Relaxed surfaces of SiGe2 (Imma)

Miller indices refer to the conventional cell with roughly a = 4.0 Å, b = 4.0 Å, c = 16.9 Å. A slab's termination, or an adsorbate's site, needn't be the most stable one. Unless it was free, the lattice is the bulk crystal's, which may come from another functional.

A (001) slab (16 Ge and 8 Si atoms), relaxed in r2SCAN:
24
Lattice="3.9495 0 0 0 7.9084 0 0 0 29.2455" pbc="T T F"
Ge 2.955 3.479 6.76
Ge 2.955 1.133 7.511
Ge 0.98 3.793 8.306
Ge 0.98 0 8.363
Si 0.98 5.831 9.641
Si 0.98 1.968 9.887
Si 2.955 5.882 10.995
Si 2.955 1.894 11.179
Ge 2.955 3.931 12.439
Ge 2.955 7.796 12.49
Ge 0.98 3.92 13.869
Ge 0.98 7.808 13.934
Ge 0.98 1.942 15.296
Ge 0.98 5.83 15.362
Ge 2.955 1.954 16.743
Ge 2.955 5.817 16.789
Si 2.955 7.849 18.049
Si 2.955 3.879 18.237
Si 0.98 0.013 19.342
Si 0.98 3.834 19.592
Ge 0.98 5.931 20.841
Ge 0.98 1.813 20.947
Ge 2.955 7.054 21.708
Ge 2.955 1.482 22.489

A (105) slab (20 Ge and 10 Si atoms), relaxed in r2SCAN:
30
Lattice="3.9495 0 0 -1.9747 12.9638 0 0 0 26.5003" pbc="T T F"
Ge -0.987 8.862 7.048
Ge 0.988 10.252 7.691
Ge 0.988 3.45 8.259
Si 0.988 12.538 8.296
Si 0.988 0.901 8.691
Ge -0.987 7.261 9.109
Ge 2.962 4.626 9.245
Si 0.988 10.507 10.229
Ge 0.987 8.021 10.395
Ge 0.987 0.659 11.091
Si -0.987 11.243 11.336
Ge 2.962 4.115 11.721
Ge 2.962 1.678 12.064
Si 0.987 7.441 12.719
Ge 0.987 5.05 12.831
Ge -0.987 10.622 13.67
Si -0.987 8.231 13.781
Ge 2.962 1.031 14.436
Ge 0.987 11.557 14.779
Si 0.987 4.429 15.164
Ge 0.987 2.05 15.41
Ge -0.987 7.651 16.105
Si 2.962 5.165 16.271
Ge 0.987 11.046 17.256
Ge 0.987 8.412 17.391
Si 0.987 1.808 17.809
Si 2.962 3.134 18.205
Ge -0.988 12.222 18.241
Ge 2.962 5.42 18.81
Ge 0.987 6.81 19.452

A (107) slab (40 Ge and 20 Si atoms), relaxed in r2SCAN:
60
Lattice="7.899 0 0 -1.9747 16.1825 0 0 0 23.5393" pbc="T T F"
Ge 3.66 3.207 6.899
Ge 6.266 3.184 6.856
Ge 3.621 12.703 7.294
Ge 6.259 12.717 7.31
Si 3.123 5.321 7.716
Si 6.762 5.301 7.716
Ge 4.957 9.024 7.884
Ge -1.076 14.889 8.195
Ge 3.053 14.866 8.194
Si 0.993 6.249 8.278
Si 4.945 6.651 8.32
Ge 0.995 8.605 8.769
Ge 0.995 16.005 8.941
Ge 6.906 0.012 8.979
Si 3.028 2.288 9.067
Si 6.844 2.428 9.113
Ge 3.11 9.595 9.44
Ge -1.113 9.594 9.458
Ge -1.026 12.072 9.698
Ge 3.008 12.077 9.692
Si 1.005 2.946 10.178
Si 4.914 2.96 10.373
Ge 4.92 5.38 10.48
Ge 1.004 5.33 10.552
Ge 0.991 12.731 10.912
Ge 4.938 12.7 11.083
Si 0.986 15.109 11.191
Si 4.939 15.111 11.181
Ge 6.896 6.132 11.74
Ge 2.943 8.592 11.731
Ge 2.981 6.143 11.76
Ge -0.971 8.604 11.752
Si -0.989 15.806 12.311
Si 2.963 15.809 12.3
Ge 0.987 2.035 12.409
Ge 4.934 2.005 12.58
Ge 4.92 9.405 12.94
Ge 1.005 9.355 13.011
Si 1.01 11.775 13.119
Si 4.919 11.789 13.314
Ge 2.917 2.658 13.8
Ge 6.95 2.663 13.794
Ge 7.038 5.142 14.034
Ge 2.815 5.141 14.052
Si -0.92 12.308 14.379
Si 2.896 12.447 14.425
Ge -0.981 14.723 14.513
Ge 2.955 14.913 14.551
Ge 4.929 6.131 14.723
Si 0.98 8.084 15.172
Si 4.932 8.486 15.214
Ge 5.025 16.029 15.296
Ge 0.897 16.052 15.298
Ge 0.967 5.712 15.608
Si -0.838 9.434 15.776
Si 2.801 9.415 15.776
Ge 2.304 2.033 16.198
Ge 7.564 2.019 16.182
Ge 2.264 11.528 16.593
Ge -0.341 11.552 16.636

A (013) slab (20 Ge and 10 Si atoms), relaxed in r2SCAN:
30
Lattice="3.9542 0 0 1.9771 10.2681 0 0 0 27.6521" pbc="T T F"
Ge 3.954 6.506 6.316
Si 1.978 9.93 7.015
Ge 1.977 5.449 7.177
Ge 3.955 8.687 7.537
Ge 1.977 3.156 7.961
Si 3.954 1.766 8.068
Ge 3.954 8.056 9.98
Si 3.955 1.194 10.347
Ge 1.977 4.309 10.257
Ge 1.977 6.781 10.699
Ge 1.977 0.023 11.021
Si 3.954 3.345 11.251
Ge 1.977 6.798 13.218
Ge 1.977 0.034 13.476
Si 3.954 3.415 13.581
Si 3.954 5.699 14.071
Ge 1.977 9.08 14.176
Ge 1.977 2.316 14.435
Si 3.954 5.77 16.401
Ge 1.977 9.092 16.631
Ge 1.977 2.334 16.953
Si 3.954 7.92 17.305
Ge 1.977 4.806 17.396
Ge 3.954 1.059 17.672
Si 3.954 7.349 19.584
Ge 1.977 5.959 19.691
Ge 3.954 0.428 20.116
Ge 1.977 3.666 20.475
Si 3.954 9.453 20.637
Ge 3.954 2.608 21.336
